Relaxed crystal structures

CuTiS2 (R3m), relaxed in PBEsol:
{"group": "R3m", "cell": {"a": 3.389, "c": 18.992}, "sites": [["Ti", "3a", 0, 0, 0], ["Cu", "3a", 0, 0, 0.1435], ["S", "3a", 0, 0, 0.258], ["S", "3a", 0, 0, 0.7464]]}

NaCu2S2 (I4/mmm), relaxed in r2SCAN:
{"group": "I4/mmm", "cell": {"a": 3.729, "c": 12.509}, "sites": [["Na", "2a", 0, 0, 0], ["Cu", "4d", 0, 0.5, 0.25], ["S", "4e", 0, 0, 0.3618]]}

LiCu2S2 (I4/mmm), relaxed in r2SCAN:
{"group": "I4/mmm", "cell": {"a": 3.677, "c": 12.209}, "sites": [["Li", "2a", 0, 0, 0], ["Cu", "4d", 0, 0.5, 0.25], ["S", "4e", 0, 0, 0.3669]]}

CuS (R-3m), relaxed in PBEsol:
{"group": "R-3m", "cell": {"a": 3.746, "c": 16.435}, "sites": [["Cu", "6c", 0, 0, 0.2245], ["S", "6c", 0, 0, 0.0779]]}

Cu2ScS4 (P-3m1), relaxed in r2SCAN:
{"group": "P-3m1", "cell": {"a": 3.717, "c": 10.915}, "sites": [["Sc", "1a", 0, 0, 0], ["S", "2d", "1/3", "2/3", 0.1297], ["Cu", "2d", "1/3", "2/3", 0.3348], ["S", "2c", 0, 0, 0.4047]]}

Cu2TiS4 (P-3m1), relaxed in r2SCAN:
{"group": "P-3m1", "cell": {"a": 3.626, "c": 10.813}, "sites": [["Ti", "1a", 0, 0, 0], ["S", "2d", "1/3", "2/3", 0.125], ["Cu", "2d", "1/3", "2/3", 0.3332], ["S", "2c", 0, 0, 0.4032]]}

Cu2ZrS4 (P-3m1), relaxed in r2SCAN:
{"group": "P-3m1", "cell": {"a": 3.71, "c": 10.983}, "sites": [["Zr", "1a", 0, 0, 0], ["S", "2d", "1/3", "2/3", 0.134], ["Cu", "2d", "1/3", "2/3", 0.3423], ["S", "2c", 0, 0, 0.4042]]}

Cu2SnS4 (P-3m1), relaxed in r2SCAN:
{"group": "P-3m1", "cell": {"a": 3.776, "c": 10.972}, "sites": [["Sn", "1a", 0, 0, 0], ["S", "2d", "1/3", "2/3", 0.1355], ["Cu", "2d", "1/3", "2/3", 0.3431], ["S", "2c", 0, 0, 0.4037]]}

Cu2SbS4 (P-3m1), relaxed in r2SCAN:
{"group": "P-3m1", "cell": {"a": 3.798, "c": 11.139}, "sites": [["Sb", "1a", 0, 0, 0], ["S", "2d", "1/3", "2/3", 0.1427], ["Cu", "2d", "1/3", "2/3", 0.3461], ["S", "2c", 0, 0, 0.4055]]}

Cu3S4 (P-3m1), relaxed in r2SCAN:
{"group": "P-3m1", "cell": {"a": 3.614, "c": 10.542}, "sites": [["Cu", "1a", 0, 0, 0], ["S", "2d", "1/3", "2/3", 0.1145], ["Cu", "2d", "1/3", "2/3", 0.3206], ["S", "2c", 0, 0, 0.4008]]}

Cu2SbS4 (P-3m1), relaxed in PBEsol:
{"group": "P-3m1", "cell": {"a": 3.757, "c": 11.074}, "sites": [["Sb", "1a", 0, 0, 0], ["S", "2d", "1/3", "2/3", 0.144], ["Cu", "2d", "1/3", "2/3", 0.3463], ["S", "2c", 0, 0, 0.4047]]}

Cu2GeS4 (P-3m1), relaxed in PBEsol:
{"group": "P-3m1", "cell": {"a": 3.642, "c": 10.704}, "sites": [["Ge", "1a", 0, 0, 0], ["S", "2d", "1/3", "2/3", 0.1258], ["Cu", "2d", "1/3", "2/3", 0.3334], ["S", "2c", 0, 0, 0.4019]]}
